Relaxed structures from a DFT study of an O vacancy near the interface of nitrided SiO2 on the polar faces of 4H-SiC

They can include metastable forms and reference structures, such as a clean host or a free molecule. Learned potentials proposed many of the starting structures, and made any amorphous part.

A periodic cell (C83H3N13O61Si122, charge -1, net moment 1 μB), relaxed in r2SCAN:
282
Lattice="11.0972 0 0 -0.4268 11.089 0 -0.4669 -0.38 26.8402" pbc="T T T"
C 7.999 0.711 0.553
C 2.03 2.065 0.727
C 3.297 7.29 0.708
C 0.214 7.955 0.699
C 10.137 2.952 0.809
C 6.35 6.518 0.767
N 5.011 1.385 0.931
C 1.224 5.062 0.875
N 8.38 8.794 0.897
N 5.411 9.569 0.87
N 10.55 10.976 0.911
N 7.097 3.611 0.981
N 4.199 4.29 0.985
N 9.257 5.828 1.013
N 2.457 10.254 0.951
Si 9.735 1.149 1.321
Si 5.035 7.858 1.288
Si 2.002 8.553 1.343
Si 10.053 9.293 1.311
Si 7.106 10.02 1.262
Si 1.583 0.328 1.377
Si 6.692 1.902 1.369
Si 3.764 2.591 1.375
Si 0.769 3.339 1.438
Si 8.782 4.136 1.448
Si 5.85 4.781 1.449
Si 2.95 5.521 1.442
Si 8.058 7.082 1.417
Si 4.151 10.764 1.377
Si -0.15 6.252 1.479
C 9.69 1.137 3.225
C 5.002 7.776 3.208
C 2 8.5 3.24
C 10.133 9.24 3.221
C 7.137 10.035 3.195
C 1.586 0.382 3.262
C 6.716 1.861 3.258
C 3.719 2.594 3.27
C 0.753 3.336 3.306
C 8.838 4.091 3.313
C 5.863 4.831 3.313
C 2.888 5.566 3.308
C -0.113 6.291 3.33
C 7.985 7.059 3.289
C 4.151 10.736 3.263
Si 6.285 0.144 3.881
Si 3.296 0.87 3.897
Si 0.308 1.603 3.894
Si 8.414 2.357 3.892
Si 5.434 3.092 3.909
Si 2.463 3.83 3.923
Si 10.553 4.566 3.929
Si 7.566 5.331 3.929
Si 4.592 6.064 3.913
Si 1.597 6.789 3.911
Si 9.695 7.541 3.912
Si 6.711 8.301 3.867
Si 3.717 9.01 3.868
Si 0.729 9.743 3.881
Si 8.849 10.488 3.856
C 6.289 0.137 5.79
C 3.302 0.872 5.797
C 0.312 1.607 5.789
C 8.425 2.349 5.793
C 5.444 3.092 5.8
C 2.459 3.833 5.809
C 10.56 4.567 5.813
C 7.569 5.323 5.814
C 4.592 6.063 5.804
C 1.599 6.789 5.807
C 9.7 7.536 5.803
C 6.707 8.282 5.779
C 3.724 9.002 5.781
C 0.739 9.735 5.782
C 8.849 10.48 5.765
Si 1.592 0.37 6.404
Si 9.701 1.109 6.401
Si 6.719 1.858 6.421
Si 3.738 2.599 6.418
Si 0.746 3.333 6.415
Si 8.844 4.082 6.413
Si 5.863 4.823 6.428
Si 2.887 5.562 6.421
Si -0.117 6.303 6.416
Si 7.99 7.049 6.424
Si 5.007 7.783 6.421
Si 2.019 8.512 6.424
Si 10.128 9.258 6.417
Si 7.141 9.997 6.411
Si 4.153 10.728 6.416
C 1.592 0.365 8.29
C 9.697 1.104 8.287
C 6.715 1.861 8.317
C 3.741 2.602 8.302
C 0.744 3.335 8.303
C 8.837 4.086 8.292
C 5.858 4.82 8.321
C 2.886 5.561 8.305
C -0.125 6.306 8.298
C 7.99 7.043 8.322
C 5.002 7.776 8.319
C 2.014 8.51 8.327
C 10.128 9.259 8.316
C 7.136 9.994 8.312
C 4.149 10.726 8.318
Si -0.109 -0.106 8.943
Si 7.994 0.628 8.944
Si 5.007 1.365 8.946
Si 2.042 2.079 8.898
Si 10.101 2.836 8.882
Si 7.14 3.591 8.946
Si 1.172 5.092 8.901
Si 9.275 5.802 8.942
Si 8.421 8.77 8.947
Si 4.153 4.325 8.955
Si 6.282 6.545 8.951
Si 3.297 7.279 8.961
Si 0.3 8.02 8.956
Si 5.429 9.494 8.952
Si 2.437 10.234 8.957
C 10.092 2.834 10.737
C 7.993 0.631 10.846
C 5.001 1.366 10.845
C 2.051 2.069 10.763
C 7.145 3.595 10.846
C 1.171 5.102 10.766
C 8.42 8.776 10.845
C -0.105 -0.097 10.854
C 4.155 4.327 10.868
C 9.277 5.795 10.85
C 6.283 6.542 10.852
C 3.288 7.268 10.869
C 0.286 8.015 10.868
C 5.419 9.482 10.854
C 2.428 10.226 10.87
Si 0.738 3.332 11.171
Si 1.598 0.394 11.51
Si 9.712 1.143 11.457
Si 6.708 1.872 11.459
Si 3.712 2.598 11.475
Si 8.871 4.057 11.462
Si 5.873 4.82 11.492
Si 2.851 5.539 11.498
Si -0.114 6.273 11.498
Si 7.998 7.044 11.451
Si 4.993 7.749 11.497
Si 1.992 8.491 11.49
Si 10.126 9.278 11.485
Si 7.124 9.997 11.462
Si 4.144 10.725 11.466
C 0.74 3.321 12.899
C 6.689 1.882 13.335
C 8.007 7.054 13.321
C 9.729 1.164 13.364
C 3.698 2.611 13.389
C 8.904 4.039 13.396
C 5.911 4.83 13.415
C 2.832 5.498 13.436
C 4.977 7.716 13.421
C 1.977 8.479 13.377
C 10.122 9.308 13.398
C 7.113 10.004 13.351
C 4.138 10.708 13.356
C 1.599 0.413 13.5
C -0.124 6.246 13.452
Si 6.251 0.154 13.948
Si 0.364 1.83 13.924
Si 2.222 3.733 13.911
Si -0.368 4.377 13.922
Si 7.668 5.329 13.95
Si 3.695 8.978 13.925
Si 3.337 0.885 14.007
Si 8.409 2.343 13.97
Si 5.429 3.129 14.017
Si 9.689 7.58 13.968
Si 6.704 8.259 13.981
Si 8.809 10.542 13.96
Si 4.555 5.96 14.067
Si 1.571 6.723 14.08
Si 0.732 9.74 14.074
C 0.745 3.298 15.22
H 6.715 8.254 15.464
O 3.627 0.974 15.637
O 8.377 2.142 15.619
O 7.948 5.463 15.572
O 3.515 8.928 15.552
O 8.539 10.697 15.598
N 6.275 0.39 15.695
O 4.544 5.679 15.713
N 9.533 7.78 15.684
N 5.386 3.112 15.793
N 0.773 9.419 15.822
N 1.632 6.778 15.862
Si 7.897 0.693 16.219
Si 5.046 1.46 16.3
H 0.731 3.275 16.31
Si 2.161 8.412 16.278
Si 8.99 6.338 16.452
O 10.351 5.451 16.744
Si -0.582 8.781 16.706
Si 5.016 4.519 16.77
Si 0.621 6.256 17.189
O 0.051 7.688 17.744
O 7.826 0.682 17.804
O 6.066 5.291 17.767
O 8.219 6.826 17.759
O 2.64 8.346 17.799
O 9.853 9.736 17.822
O 4.859 1.47 17.92
O 3.932 3.918 17.868
Si 6.853 6.482 18.541
O 1.182 5.669 18.619
Si 3.931 2.545 18.742
O 5.991 7.862 18.67
O 2.415 1.988 18.876
O 0.07 0.75 18.989
O 1.849 10.418 19.134
Si 7.468 0.14 19.294
Si 2.463 8.926 19.277
Si 9.937 10.44 19.268
Si 1.611 0.76 19.52
Si 5.593 9.13 19.644
O 3.971 9.146 19.841
O 8.424 10.529 19.757
O 7.424 5.961 19.962
Si 0.705 6.414 20.024
O 7.386 1.543 20.137
O 10.154 6.209 20.114
O 1.505 7.869 20.084
O 4.511 2.676 20.235
O 8.829 3.843 20.648
O -0.409 9.816 20.609
Si 8.796 5.488 20.699
O 1.515 0.813 21.149
O 6.145 8.671 21.09
Si 7.883 2.645 21.235
O 1.206 5.699 21.392
Si 5.095 2.546 21.733
O 6.51 3.335 21.782
Si 0.233 10.689 21.846
O 5.443 1.019 22.178
O 8.611 5.924 22.238
O 7.655 10.453 22.206
O 8.653 1.883 22.451
Si 6.642 9.242 22.496
O 10.568 0.155 22.767
O 3.999 3.082 22.774
O 1.259 9.906 22.828
Si 9.004 0.399 23.017
Si 1.311 5.797 23
O 7.389 8.075 23.261
Si 7.755 6.529 23.45
O 2.375 6.924 23.447
O 5.408 9.807 23.372
O 1.85 4.373 23.514
Si 5.311 0.226 23.59
O 6.404 5.665 23.671
O -0.073 6.146 23.742
O 3.745 0.195 23.903
Si 3.188 3.656 24.041
Si 2.043 10.351 24.188
O 8.659 0.078 24.581
O 4.609 7.311 24.689
O 6.158 0.916 24.8
O 4.201 4.679 24.775
Si 5.309 5.851 24.838
O 8.648 6.549 24.778
Si 3.012 7.516 24.804
O 2.575 9.046 24.949
O 1.51 0.138 25.136
O 2.639 2.537 25.067
Si 10.136 6.068 25.1
O -0.053 2.166 25.211
O 8.275 2.412 25.358
Si 7.622 0.904 25.541
O 10 4.486 25.459
Si 1.42 1.659 25.7
Si 9.747 2.932 25.84
O 2.543 6.69 26.125
O -0.289 7.164 26.122
O 6.139 5.857 26.214
H 0.805 4.69 26.625

A periodic cell (C83H3N13O61Si122, charge -1, net moment 1 μB), relaxed in r2SCAN:
282
Lattice="11.0972 0 0 -0.4268 11.089 0 -0.4669 -0.38 26.8402" pbc="T T T"
C 7.983 0.695 0.556
C 2.03 2.061 0.708
C 3.286 7.291 0.7
C 0.206 7.944 0.685
C 10.128 2.939 0.795
C 6.345 6.513 0.759
N 5.005 1.374 0.931
C 1.212 5.057 0.861
N 8.373 8.783 0.898
N 5.405 9.563 0.876
N 2.449 10.247 0.947
N 10.543 10.968 0.903
N 7.092 3.603 0.98
N 4.192 4.281 0.979
N 9.246 5.822 1.018
Si 9.726 1.134 1.308
Si 5.028 7.849 1.282
Si 1.992 8.548 1.337
Si 10.046 9.286 1.297
Si 7.103 10.005 1.261
Si 1.577 0.325 1.355
Si 6.682 1.896 1.355
Si 3.756 2.585 1.364
Si 0.762 3.329 1.421
Si 8.775 4.131 1.434
Si 5.841 4.774 1.438
Si 2.942 5.513 1.424
Si 8.047 7.073 1.414
Si 4.138 10.754 1.364
Si -0.161 6.247 1.465
C 9.683 1.129 3.217
C 6.709 1.851 3.249
C 4.994 7.767 3.203
C 1.991 8.493 3.235
C 10.126 9.234 3.215
C 7.128 10.023 3.194
C 1.578 0.375 3.251
C 3.712 2.587 3.263
C 0.745 3.33 3.292
C 8.83 4.082 3.304
C 5.855 4.824 3.307
C 2.881 5.559 3.296
C -0.12 6.283 3.32
C 7.98 7.053 3.289
C 4.141 10.728 3.254
Si 8.837 10.482 3.85
Si 6.276 0.134 3.884
Si 3.286 0.865 3.895
Si 0.3 1.6 3.887
Si 8.406 2.347 3.894
Si 5.426 3.084 3.903
Si 2.452 3.824 3.915
Si 10.547 4.556 3.925
Si 7.556 5.323 3.927
Si 4.582 6.057 3.909
Si 1.59 6.781 3.911
Si 9.69 7.533 3.911
Si 6.698 8.292 3.867
Si 3.71 9 3.868
Si 0.721 9.735 3.877
C 6.275 0.13 5.786
C 3.289 0.866 5.791
C 0.3 1.6 5.781
C 8.412 2.343 5.789
C 5.431 3.086 5.793
C 2.447 3.827 5.8
C 10.548 4.562 5.806
C 7.557 5.316 5.809
C 4.579 6.055 5.798
C 1.587 6.783 5.803
C 9.689 7.529 5.799
C 6.694 8.274 5.777
C 3.711 8.996 5.777
C 0.727 9.729 5.777
C 8.836 10.473 5.759
Si 1.581 0.363 6.403
Si 9.69 1.102 6.399
Si 6.706 1.852 6.421
Si 3.727 2.593 6.416
Si 0.735 3.328 6.413
Si 8.833 4.076 6.413
Si 5.851 4.816 6.428
Si 2.875 5.555 6.421
Si -0.128 6.296 6.418
Si 7.979 7.042 6.425
Si 4.994 7.776 6.424
Si 2.007 8.505 6.427
Si 10.117 9.251 6.417
Si 7.128 9.991 6.412
Si 4.141 10.721 6.417
C 1.583 0.356 8.284
C 9.69 1.096 8.279
C 6.706 1.853 8.311
C 3.732 2.595 8.295
C 0.735 3.329 8.294
C 8.828 4.08 8.286
C 5.848 4.812 8.316
C 2.877 5.553 8.301
C -0.133 6.299 8.295
C 7.981 7.035 8.318
C 4.992 7.768 8.316
C 2.005 8.502 8.326
C 10.119 9.251 8.311
C 7.127 9.985 8.306
C 4.139 10.717 8.314
Si -0.117 -0.115 8.943
Si 7.986 0.619 8.943
Si 4.997 1.357 8.946
Si 2.033 2.071 8.896
Si 10.093 2.828 8.877
Si 7.131 3.583 8.946
Si 1.164 5.086 8.903
Si 9.268 5.795 8.945
Si 8.412 8.763 8.949
Si 4.144 4.318 8.958
Si 6.272 6.537 8.955
Si 3.288 7.27 8.966
Si 0.291 8.013 8.961
Si 5.42 9.485 8.955
Si 2.429 10.226 8.961
C 10.086 2.825 10.726
C -0.111 -0.108 10.847
C 7.988 0.622 10.838
C 4.992 1.355 10.839
C 2.042 2.059 10.755
C 7.138 3.585 10.839
C 1.166 5.097 10.765
C 9.272 5.789 10.847
C 6.276 6.533 10.85
C 8.414 8.768 10.842
C 4.147 4.318 10.867
C 3.28 7.26 10.873
C 0.278 8.008 10.869
C 5.414 9.472 10.854
C 2.423 10.219 10.871
Si 0.731 3.325 11.169
Si 1.588 0.384 11.514
Si 9.708 1.132 11.454
Si 6.7 1.86 11.456
Si 3.702 2.588 11.474
Si 8.865 4.051 11.457
Si 5.866 4.809 11.497
Si 2.846 5.53 11.511
Si -0.121 6.267 11.51
Si 7.991 7.038 11.455
Si 4.987 7.739 11.51
Si 1.984 8.486 11.501
Si 10.116 9.27 11.494
Si 7.119 9.988 11.47
Si 4.141 10.715 11.474
C 0.733 3.319 12.893
C 6.683 1.867 13.319
C 7.999 7.048 13.316
C 9.723 1.159 13.35
C 3.684 2.595 13.376
C 8.901 4.032 13.373
C 5.907 4.814 13.409
C 4.969 7.708 13.43
C 1.967 8.475 13.38
C 10.109 9.302 13.4
C 7.109 9.996 13.353
C 4.138 10.699 13.358
C 1.589 0.405 13.496
C 2.828 5.492 13.453
C -0.127 6.243 13.464
Si 0.355 1.826 13.915
Si 2.213 3.723 13.91
Si -0.376 4.372 13.924
Si 7.669 5.319 13.946
Si 3.684 8.972 13.942
Si 6.256 0.146 13.971
Si 3.331 0.87 14.017
Si 8.4 2.339 13.957
Si 5.419 3.103 14.002
Si 9.675 7.577 13.99
Si 6.699 8.253 13.992
Si 8.798 10.544 13.973
Si 4.561 5.946 14.088
Si 1.569 6.728 14.111
Si 0.716 9.734 14.086
C 0.733 3.286 15.214
O 7.983 5.45 15.548
H 6.709 8.248 15.471
O 3.623 0.936 15.639
O 8.375 2.164 15.589
O 3.489 8.941 15.56
O 8.543 10.726 15.599
N 6.293 0.386 15.707
N 5.353 3.059 15.747
O 4.589 5.656 15.725
N 9.504 7.785 15.698
N 0.738 9.433 15.825
N 1.639 6.807 15.883
Si 7.912 0.73 16.263
Si 5.043 1.428 16.314
H 0.717 3.259 16.303
Si 2.138 8.454 16.322
Si 8.981 6.333 16.475
Si 5.039 4.443 16.747
O 10.364 5.463 16.738
Si -0.622 8.801 16.728
Si 0.618 6.278 17.208
O 6.245 4.972 17.684
O 0.034 7.706 17.744
O 7.901 0.837 17.826
O 3.92 3.925 17.842
O 8.174 6.773 17.769
O 2.592 8.468 17.84
O 9.782 9.737 17.834
O 4.869 1.5 17.922
O 1.2 5.689 18.622
Si 6.881 6.184 18.561
Si 4.017 2.599 18.791
O 5.797 7.321 18.813
O 0.281 0.681 18.872
O 2.534 2.026 19.065
Si 9.968 10.512 19.246
Si 7.502 0.41 19.403
Si 2.55 8.898 19.391
O 2.097 10.456 19.404
Si 5.634 8.859 19.509
Si 1.723 0.756 19.616
O 8.961 -0.265 19.817
O 7.567 5.592 19.896
Si 0.746 6.425 20.041
O 4.023 8.819 19.995
O 7.737 1.93 20.117
O 10.21 6.279 20.14
O 1.496 7.874 20.116
O 4.722 2.86 20.217
O -0.377 9.814 20.56
Si 8.9 5.558 20.8
O 6.346 8.524 20.989
O 1.41 0.864 21.219
O 9.135 3.99 21.159
Si 8.074 2.778 21.426
O 1.251 5.674 21.396
Si 5.229 2.673 21.741
Si 0.208 10.65 21.837
O 6.651 3.418 21.95
O 5.49 1.125 22.145
O 8.563 6.345 22.163
O 7.56 10.508 22.223
Si 6.576 9.245 22.382
O 8.726 1.87 22.62
O 10.538 -0.012 22.814
O 4.065 3.172 22.75
O 1.278 9.885 22.799
Si 1.327 5.791 22.997
Si 8.998 0.337 23.051
O 5.227 9.799 23.098
O 7.242 8.237 23.438
Si 5.289 0.228 23.468
O 1.882 4.389 23.547
Si 7.716 6.714 23.459
O 2.356 6.946 23.466
O 6.425 5.746 23.666
O -0.08 6.103 23.729
O 3.728 0.261 23.834
Si 3.237 3.678 24.029
Si 2.06 10.377 24.134
O 8.692 0.008 24.635
O 4.605 7.333 24.739
O 6.164 0.779 24.752
O 4.234 4.696 24.805
Si 5.329 5.882 24.832
O 8.652 6.621 24.763
Si 3.009 7.553 24.8
O 2.61 9.095 24.938
O 1.525 0.155 25.106
O 2.674 2.554 25.063
Si 10.112 6.065 25.068
O -0.043 2.199 25.211
O 8.244 2.361 25.376
Si 7.607 0.838 25.51
O 9.92 4.488 25.456
Si 1.439 1.675 25.659
Si 9.716 2.919 25.808
O 2.517 6.73 26.125
O -0.289 7.135 26.119
O 6.166 5.87 26.215
H 0.783 4.687 26.61

A periodic cell (C83H3N13O61Si122, charge +2), relaxed in r2SCAN:
282
Lattice="11.0972 0 0 -0.4268 11.089 0 -0.4669 -0.38 26.8402" pbc="T T T"
C 7.969 0.682 0.533
C 2.022 2.056 0.702
C 3.284 7.288 0.701
C 0.204 7.937 0.681
C 10.115 2.932 0.784
C 6.333 6.519 0.754
N 4.995 1.369 0.916
C 1.2 5.051 0.851
N 8.365 8.776 0.883
N 5.394 9.554 0.864
N 2.439 10.24 0.93
N 10.534 10.963 0.884
N 7.086 3.6 0.955
N 4.183 4.279 0.96
N 9.24 5.819 0.998
Si 9.719 1.124 1.304
Si 5.019 7.848 1.3
Si 1.985 8.544 1.337
Si 10.037 9.279 1.292
Si 7.091 9.99 1.262
Si 1.568 0.316 1.356
Si 6.667 1.895 1.35
Si 3.751 2.583 1.365
Si 0.753 3.326 1.421
Si 8.765 4.13 1.431
Si 5.833 4.77 1.427
Si 2.932 5.508 1.421
Si 8.041 7.07 1.412
Si 4.128 10.749 1.363
Si -0.169 6.242 1.468
C 1.568 0.371 3.244
C 9.672 1.124 3.206
C 6.701 1.848 3.238
C 4.984 7.765 3.207
C 1.983 8.489 3.23
C 10.117 9.23 3.206
C 7.118 10.019 3.186
C 4.131 10.725 3.248
C 3.703 2.584 3.257
C 0.735 3.326 3.286
C 8.821 4.08 3.295
C 5.847 4.822 3.294
C 2.871 5.556 3.288
C -0.129 6.279 3.316
C 7.971 7.048 3.282
Si 8.828 10.477 3.844
Si 6.266 0.132 3.878
Si 3.277 0.862 3.891
Si 0.29 1.596 3.882
Si 8.397 2.344 3.887
Si 5.417 3.083 3.897
Si 2.443 3.821 3.911
Si 10.537 4.553 3.922
Si 7.546 5.32 3.922
Si 4.572 6.053 3.906
Si 1.581 6.778 3.909
Si 9.681 7.53 3.908
Si 6.69 8.288 3.867
Si 3.7 8.998 3.869
Si 0.712 9.731 3.873
C 6.266 0.128 5.782
C 3.28 0.864 5.788
C 0.29 1.599 5.776
C 8.402 2.341 5.783
C 5.422 3.084 5.788
C 2.437 3.826 5.797
C 10.538 4.56 5.803
C 7.546 5.314 5.805
C 4.569 6.053 5.796
C 1.578 6.781 5.801
C 9.679 7.527 5.796
C 6.685 8.272 5.775
C 3.7 8.994 5.777
C 0.717 9.727 5.774
C 8.826 10.47 5.754
Si 1.571 0.361 6.397
Si 9.68 1.101 6.391
Si 6.696 1.85 6.413
Si 3.717 2.591 6.41
Si 0.725 3.327 6.408
Si 8.823 4.074 6.407
Si 5.841 4.814 6.422
Si 2.865 5.554 6.418
Si -0.137 6.294 6.413
Si 7.969 7.039 6.42
Si 4.983 7.774 6.42
Si 1.997 8.503 6.423
Si 10.108 9.248 6.411
Si 7.118 9.989 6.405
Si 4.131 10.719 6.412
C 1.573 0.355 8.283
C 9.68 1.095 8.276
C 6.695 1.852 8.309
C 3.722 2.594 8.295
C 0.726 3.329 8.296
C 8.818 4.079 8.285
C 5.836 4.812 8.318
C 2.867 5.553 8.304
C -0.142 6.299 8.297
C 7.97 7.034 8.319
C 4.981 7.767 8.319
C 1.995 8.501 8.329
C 10.109 9.25 8.311
C 7.116 9.984 8.305
C 4.129 10.716 8.316
Si -0.128 -0.115 8.933
Si 7.977 0.618 8.93
Si 4.986 1.355 8.938
Si 2.022 2.07 8.888
Si 10.084 2.829 8.868
Si 7.12 3.582 8.935
Si 1.154 5.087 8.9
Si 9.258 5.796 8.936
Si 6.261 6.537 8.949
Si 8.402 8.762 8.94
Si 5.409 9.484 8.949
Si 4.132 4.318 8.953
Si 3.277 7.27 8.965
Si 0.282 8.012 8.956
Si 2.419 10.225 8.956
C 10.078 2.827 10.725
C -0.122 -0.108 10.848
C 7.979 0.621 10.835
C 4.98 1.353 10.841
C 2.029 2.059 10.755
C 7.127 3.585 10.838
C 1.157 5.1 10.774
C 9.263 5.793 10.848
C 8.404 8.768 10.843
C 4.133 4.317 10.874
C 6.263 6.535 10.856
C 3.268 7.262 10.887
C 0.27 8.01 10.878
C 5.403 9.473 10.861
C 2.411 10.219 10.878
Si 0.722 3.326 11.164
Si 9.698 1.134 11.436
Si 6.69 1.856 11.434
Si 8.855 4.055 11.435
Si 7.979 7.038 11.445
Si 1.576 0.386 11.501
Si 3.687 2.584 11.462
Si 5.854 4.81 11.483
Si 2.838 5.533 11.513
Si -0.13 6.271 11.503
Si 4.975 7.741 11.509
Si 1.974 8.489 11.506
Si 10.105 9.271 11.48
Si 7.111 9.987 11.456
Si 4.127 10.713 11.467
C 0.725 3.323 12.895
C 6.676 1.86 13.314
C 7.986 7.048 13.321
C 9.712 1.163 13.351
C 3.667 2.588 13.379
C 8.893 4.044 13.364
C 5.896 4.81 13.411
C 1.954 8.484 13.41
C 10.097 9.303 13.406
C 7.104 9.996 13.357
C 4.121 10.697 13.371
C 1.573 0.409 13.506
C 2.824 5.497 13.489
C -0.136 6.252 13.489
C 4.957 7.712 13.454
Si 6.241 0.135 13.935
Si 0.346 1.832 13.913
Si 8.395 2.357 13.913
Si 2.202 3.725 13.913
Si -0.385 4.376 13.914
Si 7.656 5.317 13.927
Si 8.796 10.546 13.947
Si 3.312 0.868 14.019
Si 5.401 3.092 13.958
Si 9.659 7.578 13.976
Si 6.689 8.253 13.989
Si 3.671 8.974 13.965
Si 4.564 5.949 14.092
Si 1.564 6.739 14.124
Si 0.696 9.749 14.081
C 0.716 3.29 15.219
H 6.711 8.255 15.473
O 8.364 2.2 15.578
O 7.97 5.442 15.55
O 3.466 8.962 15.605
O 8.551 10.74 15.614
N 6.288 0.361 15.711
O 3.609 0.914 15.664
N 5.338 3.02 15.714
N 9.467 7.793 15.712
O 4.654 5.662 15.763
N 1.628 6.849 15.934
N 0.687 9.467 15.854
Si 7.894 0.752 16.136
Si 5.03 1.412 16.293
H 0.706 3.269 16.31
Si 2.096 8.509 16.34
Si 8.97 6.329 16.446
Si 5.051 4.383 16.693
Si 10.427 8.81 16.719
O 10.341 5.479 16.793
Si 0.594 6.314 17.22
O 6.343 4.722 17.664
O 7.855 0.938 17.777
O 3.954 3.928 17.848
O 8.139 6.714 17.784
O -0.004 7.746 17.775
O 4.969 1.507 17.93
O 2.535 8.63 17.903
O 9.667 9.729 17.884
Si 7.011 5.87 18.532
O 0.848 0.286 18.636
O 1.186 5.715 18.639
Si 4.151 2.627 18.805
O 5.775 6.917 18.913
Si 8.385 1.299 19.175
O 2.74 1.974 19.228
Si 10.275 10.49 19.155
Si 2.444 8.815 19.478
O 9.589 0.493 19.711
Si 2.012 0.65 19.713
O 7.652 5.386 19.917
O 2.484 10.384 19.851
Si 5.335 7.884 20.038
O 7.806 2.398 20.095
Si 0.71 6.375 20.069
O 4.908 2.976 20.193
O 10.181 6.27 20.16
O 1.336 7.882 20.157
O 3.858 8.287 20.155
O -0.432 9.789 20.575
Si 8.918 5.628 20.916
O 6.373 8.456 21.033
O 1.317 0.86 21.167
O 1.246 5.643 21.404
O 9.183 4.137 21.521
Si 8.072 2.983 21.658
Si 5.207 2.745 21.767
Si 0.178 10.647 21.857
O 7.674 10.444 21.976
O 5.531 1.193 22.1
O 6.616 3.51 22.083
O 8.439 6.589 22.095
Si 6.636 9.306 22.44
O 8.651 1.808 22.558
O 3.979 3.186 22.694
O 10.515 0.009 22.82
O 1.253 9.88 22.779
Si 8.963 0.287 23.009
Si 1.284 5.793 23.022
O 5.259 9.897 22.975
Si 5.263 0.304 23.439
Si 7.7 6.786 23.513
O 2.281 6.984 23.453
O 7.227 8.324 23.523
O 1.853 4.407 23.585
O 6.417 5.811 23.629
O 3.692 0.278 23.693
O -0.152 6.086 23.687
Si 3.207 3.681 24.04
Si 2.051 10.391 24.115
O 8.505 -0.104 24.509
O 4.576 7.337 24.594
O 6.106 0.823 24.731
O 4.261 4.681 24.746
Si 5.307 5.905 24.812
O 8.654 6.633 24.765
Si 2.99 7.568 24.783
O 2.653 9.129 24.89
O 2.682 2.532 25.042
O 1.525 0.165 25.073
Si 10.107 6.044 25.088
O -0.036 2.195 25.189
O 8.29 2.276 25.301
O 9.881 4.463 25.414
Si 7.563 0.808 25.511
Si 1.437 1.674 25.674
Si 9.721 2.894 25.812
O 2.555 6.741 26.106
O -0.277 7.117 26.103
O 6.13 5.938 26.186
H 0.775 4.68 26.599
